Relaxed structures: C2/c BiVO4(010) on Pnna GeAsSe(001)

2 cells of BiVO4(010) on 1 of GeAsSe(001), with [001] along [100]; the film is strained by −0.4% and −0.5% in the plane and +0.7% along its normal. The learned potential PET-MAD placed the film on the substrate, for up to three pairs of terminations. DFT then relaxed up to 6 Å on each side of the interface, with the rest of the substrate held and the rest of the film rigid, and the same atoms of each slab alone.

The interface (16 As, 16 Bi, 16 Ge, 64 O, 16 Se and 16 V atoms), relaxed in r2SCAN+rVV10:
144
Lattice="5.0911 0 0 0 10.1889 0 0 0 60.48" pbc="T T F"
Se 4.739 1.583 7.494
Se 2.9 8.609 7.492
As 2.148 4.232 7.77
As 0.402 5.965 7.769
Ge 3.823 0 8.976
Ge 1.03 2.556 9.168
Ge 1.521 7.64 9.17
Ge 3.821 5.096 9.373
As 2.145 0.879 10.569
As 0.406 9.315 10.574
Se 4.718 3.491 10.848
Se 2.925 6.698 10.848
Se 2.181 3.502 13.471
Se 0.365 6.687 13.471
As 4.691 0.873 13.706
As 2.945 9.316 13.706
Ge 1.273 5.094 14.957
Ge 3.595 2.547 15.132
Ge 4.041 7.642 15.132
Ge 1.273 0 15.308
As 4.691 4.222 16.559
As 2.945 5.967 16.559
Se 2.181 1.592 16.794
Se 0.365 8.597 16.794
Se 4.726 1.592 19.393
Se 2.91 8.597 19.393
As 2.146 4.222 19.628
As 0.4 5.967 19.628
Ge 3.818 0 20.878
Ge 1.05 2.547 21.054
Ge 1.496 7.642 21.054
Ge 3.818 5.094 21.23
As 2.146 0.873 22.48
As 0.4 9.316 22.48
Se 4.726 3.502 22.715
Se 2.91 6.687 22.715
Se 2.174 3.438 25.309
Se 0.342 6.671 25.311
As 4.676 0.829 25.59
As 2.93 9.276 25.591
Ge 1.257 5.053 26.766
Ge 3.591 2.525 26.992
Ge 4.015 7.58 26.995
Ge 1.257 10.146 27.181
As 4.698 4.195 28.393
As 2.909 5.905 28.392
Se 2.159 1.565 28.643
Se 0.354 8.543 28.646
O 4.58 1.083 30.929
O 3.044 8.985 30.939
O 3.053 3.899 30.964
O 4.569 6.169 30.952
Bi 1.29 2.475 31.885
V 3.834 5.03 31.914
Bi 1.324 7.594 31.879
V 3.834 10.125 31.868
O 0.077 9.297 32.737
O 2.532 0.766 32.775
O 0.069 4.203 32.778
O 2.538 5.861 32.814
O 0.045 1.716 33.719
O 2.54 3.236 33.72
O 0.048 6.82 33.728
O 2.543 8.339 33.709
V 3.833 2.471 34.621
Bi 1.291 5.026 34.634
V 3.835 7.565 34.62
Bi 1.292 10.118 34.624
O 3.15 1.232 35.562
O 4.512 3.702 35.57
O 3.152 6.335 35.572
O 4.513 8.806 35.56
O 0.576 1.228 36.678
O 2.003 3.715 36.673
O 0.576 6.323 36.678
O 2.003 8.809 36.673
V 1.284 2.475 37.615
Bi 3.828 5.019 37.61
V 1.284 7.569 37.615
Bi 3.828 10.113 37.61
O 2.566 1.774 38.539
O 5.089 3.177 38.535
O 2.566 6.868 38.539
O 5.089 8.272 38.535
O 0 0.63 39.57
O 2.569 4.322 39.564
O 0 5.724 39.57
O 2.569 9.416 39.564
Bi 3.833 2.475 40.495
V 1.286 5.022 40.49
Bi 3.833 7.57 40.495
V 1.286 10.116 40.49
O 2.002 1.167 41.433
O 0.576 3.771 41.424
O 2.002 6.261 41.433
O 0.576 8.865 41.424
O 4.549 1.168 42.493
O 3.121 3.776 42.498
O 4.549 6.262 42.493
O 3.121 8.87 42.498
Bi 1.283 2.471 43.43
V 3.83 5.022 43.435
Bi 1.283 7.566 43.43
V 3.83 10.117 43.435
O 2.543 0.63 44.355
O 0.02 4.321 44.359
O 2.543 5.724 44.355
O 0.02 9.415 44.359
O 0.023 1.774 45.384
O 2.546 3.177 45.39
O 0.023 6.869 45.384
O 2.546 8.271 45.39
V 3.832 2.475 46.31
Bi 1.288 5.023 46.315
V 3.832 7.569 46.31
Bi 1.288 10.117 46.315
O 3.122 1.223 47.244
O 3.122 6.318 47.244
O 4.547 3.714 47.253
O 4.547 8.809 47.253
O 0.609 1.236 48.355
O 1.968 3.709 48.354
O 0.609 6.331 48.355
O 1.968 8.803 48.354
V 1.285 2.474 49.296
Bi 3.83 5.022 49.297
V 1.285 7.569 49.296
Bi 3.83 10.117 49.297
O 2.58 1.72 50.202
O 5.077 3.233 50.2
O 2.58 6.815 50.202
O 5.077 8.327 50.2
O 5.061 0.755 51.151
O 2.605 4.202 51.153
O 5.061 5.849 51.151
O 2.605 9.297 51.153
Bi 3.837 2.482 52.02
V 1.283 5.021 52.05
Bi 3.837 7.576 52.02
V 1.283 10.115 52.05
O 2.023 1.06 53.003
O 0.528 3.871 52.985
O 2.023 6.155 53.003
O 0.528 8.965 52.985

The strained slab of C2/c BiVO4(010) alone (16 Bi, 64 O and 16 V atoms), relaxed in r2SCAN+rVV10:
96
Lattice="5.0911 0 0 0 10.1889 0 0 0 35.84" pbc="T T F"
O 4.486 1.055 6.865
O 4.486 6.149 6.865
O 3.018 3.852 6.954
O 3.018 8.947 6.954
Bi 1.38 2.509 7.884
V 3.839 5.018 7.852
Bi 1.38 7.604 7.884
V 3.839 10.112 7.852
O 0.131 4.225 8.691
O 0.131 9.319 8.691
O 2.582 0.764 8.808
O 2.582 5.858 8.808
O 0.066 1.731 9.722
O 2.551 3.236 9.69
O 0.066 6.825 9.722
O 2.551 8.33 9.69
V 3.843 2.453 10.608
Bi 1.301 5.024 10.607
V 3.843 7.548 10.608
Bi 1.301 10.118 10.607
O 4.509 3.701 11.54
O 4.509 8.795 11.54
O 3.153 1.226 11.559
O 3.152 6.32 11.559
O 0.575 1.219 12.662
O 2.003 3.706 12.657
O 0.575 6.314 12.662
O 2.003 8.8 12.657
V 1.284 2.466 13.6
Bi 3.828 5.01 13.594
V 1.284 7.56 13.6
Bi 3.828 10.104 13.594
O 2.566 1.765 14.523
O 5.088 3.168 14.519
O 2.566 6.859 14.523
O 5.088 8.263 14.519
O 2.568 4.312 15.549
O 2.568 9.407 15.549
O 0 0.621 15.554
O 0 5.715 15.554
Bi 3.833 2.466 16.479
V 1.286 5.013 16.474
Bi 3.833 7.561 16.479
V 1.286 10.107 16.474
O 2.001 1.158 17.417
O 0.576 3.761 17.408
O 2.001 6.252 17.417
O 0.576 8.856 17.408
O 4.548 1.159 18.477
O 3.121 3.767 18.482
O 4.548 6.253 18.477
O 3.121 8.861 18.482
Bi 1.282 2.462 19.414
V 3.83 5.013 19.419
Bi 1.282 7.557 19.414
V 3.83 10.108 19.419
O 2.543 0.621 20.339
O 0.02 4.312 20.343
O 2.543 5.715 20.339
O 0.02 9.406 20.343
O 0.023 1.765 21.369
O 2.545 3.168 21.374
O 0.023 6.86 21.369
O 2.545 8.262 21.374
V 3.831 2.466 22.294
Bi 1.287 5.014 22.299
V 3.831 7.56 22.294
Bi 1.287 10.108 22.299
O 3.121 1.214 23.228
O 4.547 3.705 23.237
O 3.121 6.309 23.228
O 4.547 8.8 23.237
O 0.608 1.227 24.34
O 1.968 3.7 24.339
O 0.608 6.321 24.34
O 1.968 8.794 24.339
V 1.284 2.465 25.28
Bi 3.829 5.013 25.282
V 1.284 7.56 25.28
Bi 3.829 10.107 25.282
O 2.58 1.711 26.186
O 5.077 3.224 26.185
O 2.58 6.806 26.186
O 5.077 8.318 26.185
O 5.061 0.746 27.135
O 2.605 4.193 27.137
O 5.061 5.84 27.135
O 2.605 9.288 27.137
Bi 3.837 2.473 28.005
V 1.283 5.012 28.034
Bi 3.837 7.567 28.005
V 1.283 10.106 28.034
O 2.023 1.051 28.987
O 0.527 3.862 28.969
O 2.023 6.146 28.987
O 0.527 8.956 28.969

The interface (16 As, 16 Bi, 16 Ge, 64 O, 16 Se and 16 V atoms), relaxed in r2SCAN+rVV10:
144
Lattice="5.0911 0 0 0 10.1889 0 0 0 60.48" pbc="T T F"
Se 4.739 1.583 7.519
Se 2.9 8.609 7.517
As 2.148 4.232 7.795
As 0.402 5.965 7.794
Ge 3.823 0 9.002
Ge 1.03 2.556 9.193
Ge 1.521 7.64 9.195
Ge 3.821 5.096 9.398
As 2.145 0.879 10.594
As 0.406 9.315 10.599
Se 4.718 3.491 10.873
Se 2.925 6.698 10.873
Se 2.181 3.502 13.496
Se 0.365 6.687 13.496
As 4.691 0.873 13.731
As 2.945 9.316 13.731
Ge 1.273 5.094 14.982
Ge 3.595 2.547 15.158
Ge 4.041 7.642 15.158
Ge 1.273 0 15.333
As 4.691 4.222 16.584
As 2.945 5.967 16.584
Se 2.181 1.592 16.819
Se 0.365 8.597 16.819
Se 4.726 1.592 19.418
Se 2.91 8.597 19.418
As 2.146 4.222 19.653
As 0.4 5.967 19.653
Ge 3.818 0 20.904
Ge 1.05 2.547 21.079
Ge 1.496 7.642 21.079
Ge 3.818 5.094 21.255
As 2.146 0.873 22.506
As 0.4 9.316 22.506
Se 4.726 3.502 22.741
Se 2.91 6.687 22.741
Se 2.222 3.515 25.382
Se 0.338 6.692 25.384
As 4.676 0.894 25.562
As 2.972 9.304 25.562
Ge 1.281 5.103 26.848
Ge 1.28 0.006 27.106
Ge 3.621 2.546 27.053
Ge 4.031 7.659 27.059
As 4.712 4.244 28.463
As 2.943 5.957 28.464
Se 2.107 1.596 28.627
Se 0.452 8.611 28.633
O 4.98 1.805 30.917
O 2.717 3.365 30.893
O 4.944 6.834 30.912
O 2.675 8.377 30.891
Bi 1.268 0.066 31.825
V 3.839 2.594 31.849
Bi 1.276 5.159 31.836
V 3.821 7.665 31.846
O 2.995 1.303 32.742
O 4.667 3.912 32.726
O 4.649 9.011 32.686
O 2.989 6.389 32.773
O 0.532 1.289 33.67
O 2.042 3.882 33.692
O 0.525 6.395 33.674
O 2.032 8.98 33.685
Bi 3.83 0.037 34.591
V 1.296 2.58 34.579
Bi 3.832 5.133 34.6
V 1.295 7.678 34.582
O 2.528 1.891 35.534
O 0.058 3.254 35.533
O 2.523 6.99 35.542
O 0.051 8.355 35.526
O 0.007 0.732 36.617
O 2.576 4.424 36.612
O 0.007 5.827 36.617
O 2.576 9.518 36.612
V 1.293 0.03 37.538
Bi 3.84 2.578 37.542
V 1.293 5.124 37.538
Bi 3.84 7.672 37.542
O 2.009 1.269 38.48
O 0.583 3.873 38.472
O 2.009 6.364 38.48
O 0.583 8.967 38.472
O 4.556 1.27 39.54
O 3.128 3.878 39.545
O 4.556 6.365 39.54
O 3.128 8.972 39.545
V 3.837 0.03 40.482
Bi 1.289 2.574 40.477
V 3.837 5.125 40.482
Bi 1.289 7.668 40.477
O 2.55 0.733 41.402
O 0.027 4.423 41.406
O 2.55 5.827 41.402
O 0.027 9.518 41.406
O 0.03 1.877 42.432
O 2.553 3.279 42.437
O 0.03 6.971 42.432
O 2.553 8.374 42.437
Bi 1.295 0.031 43.362
V 3.838 2.577 43.358
Bi 1.295 5.125 43.362
V 3.838 7.672 43.358
O 3.128 1.326 44.291
O 4.554 3.817 44.3
O 3.128 6.42 44.291
O 4.554 8.911 44.3
O 0.583 1.331 45.365
O 2.01 3.817 45.36
O 0.583 6.425 45.365
O 2.01 8.912 45.36
Bi 3.835 0.027 46.297
V 1.291 2.577 46.302
Bi 3.835 5.121 46.297
V 1.291 7.672 46.302
O 2.573 1.876 47.226
O 0.004 3.28 47.222
O 2.573 6.971 47.226
O 0.004 8.374 47.222
O 0.053 0.712 48.303
O 2.527 4.445 48.299
O 0.053 5.807 48.303
O 2.527 9.539 48.299
Bi 3.842 2.579 49.246
Bi 3.842 7.674 49.246
V 1.291 0.031 49.25
V 1.291 5.126 49.25
O 2.044 1.326 50.153
O 0.546 3.829 50.154
O 2.044 6.42 50.153
O 0.546 8.923 50.154
O 4.665 1.34 51.114
O 3.02 3.809 51.114
O 4.665 6.435 51.114
O 3.02 8.903 51.114
V 3.835 0.031 52.014
Bi 1.298 2.571 51.982
V 3.835 5.126 52.014
Bi 1.298 7.665 51.982
O 2.684 0.791 52.946
O 2.684 5.885 52.946
O 4.971 4.38 52.962
O 4.971 9.475 52.962

The strained slab of C2/c BiVO4(010) alone (16 Bi, 64 O and 16 V atoms), relaxed in r2SCAN+rVV10:
96
Lattice="5.0911 0 0 0 10.1889 0 0 0 35.84" pbc="T T F"
O 2.709 3.23 6.858
O 2.709 8.324 6.857
O 5.005 1.755 6.958
O 5.006 6.849 6.958
Bi 1.246 0.135 7.885
V 3.836 2.587 7.85
Bi 1.247 5.229 7.885
V 3.836 7.681 7.85
O 4.625 3.972 8.686
O 4.624 9.066 8.685
O 2.994 1.34 8.812
O 2.994 6.434 8.812
O 0.53 1.3 9.699
O 2.019 3.901 9.736
O 0.53 6.395 9.699
O 2.019 8.995 9.736
Bi 3.827 0.045 10.622
V 1.306 2.588 10.619
Bi 3.827 5.14 10.622
V 1.306 7.683 10.619
O 2.53 1.893 11.578
O 0.053 3.252 11.554
O 2.531 6.987 11.578
O 0.052 8.347 11.554
O 0.008 0.732 12.649
O 2.577 4.424 12.644
O 0.008 5.827 12.649
O 2.577 9.518 12.644
V 1.294 0.03 13.57
Bi 3.841 2.578 13.575
V 1.294 5.124 13.57
Bi 3.841 7.672 13.575
O 2.01 1.269 14.513
O 0.584 3.873 14.504
O 2.01 6.364 14.513
O 0.584 8.967 14.504
O 4.557 1.27 15.572
O 3.13 3.878 15.577
O 4.557 6.365 15.572
O 3.13 8.972 15.577
V 3.838 0.03 16.515
Bi 1.291 2.574 16.509
V 3.838 5.125 16.515
Bi 1.291 7.668 16.509
O 2.551 0.732 17.435
O 0.029 4.423 17.438
O 2.551 5.827 17.435
O 0.029 9.518 17.438
O 0.031 1.877 18.464
O 2.554 3.279 18.469
O 0.031 6.971 18.464
O 2.554 8.374 18.469
Bi 1.296 0.031 19.394
V 3.84 2.577 19.39
Bi 1.296 5.125 19.394
V 3.84 7.671 19.39
O 3.13 1.326 20.324
O 4.556 3.817 20.332
O 3.13 6.42 20.324
O 4.556 8.911 20.332
O 0.584 1.331 21.397
O 2.011 3.817 21.392
O 0.584 6.425 21.397
O 2.011 8.912 21.392
Bi 3.836 0.026 22.329
V 1.292 2.577 22.335
Bi 3.836 5.121 22.329
V 1.292 7.672 22.335
O 2.574 1.876 23.258
O 0.006 3.28 23.255
O 2.574 6.971 23.258
O 0.006 8.374 23.255
O 0.054 0.712 24.335
O 2.528 4.445 24.332
O 0.054 5.807 24.335
O 2.528 9.539 24.332
V 1.292 0.031 25.282
Bi 3.843 2.579 25.278
V 1.292 5.126 25.282
Bi 3.843 7.674 25.278
O 2.045 1.326 26.185
O 0.548 3.829 26.186
O 2.045 6.42 26.185
O 0.548 8.923 26.186
O 4.666 1.34 27.147
O 3.021 3.808 27.146
O 4.666 6.435 27.147
O 3.021 8.903 27.146
V 3.836 0.031 28.046
Bi 1.299 2.571 28.014
V 3.836 5.126 28.046
Bi 1.299 7.665 28.014
O 2.685 0.791 28.978
O 4.973 4.38 28.995
O 2.685 5.885 28.978
O 4.973 9.475 28.995
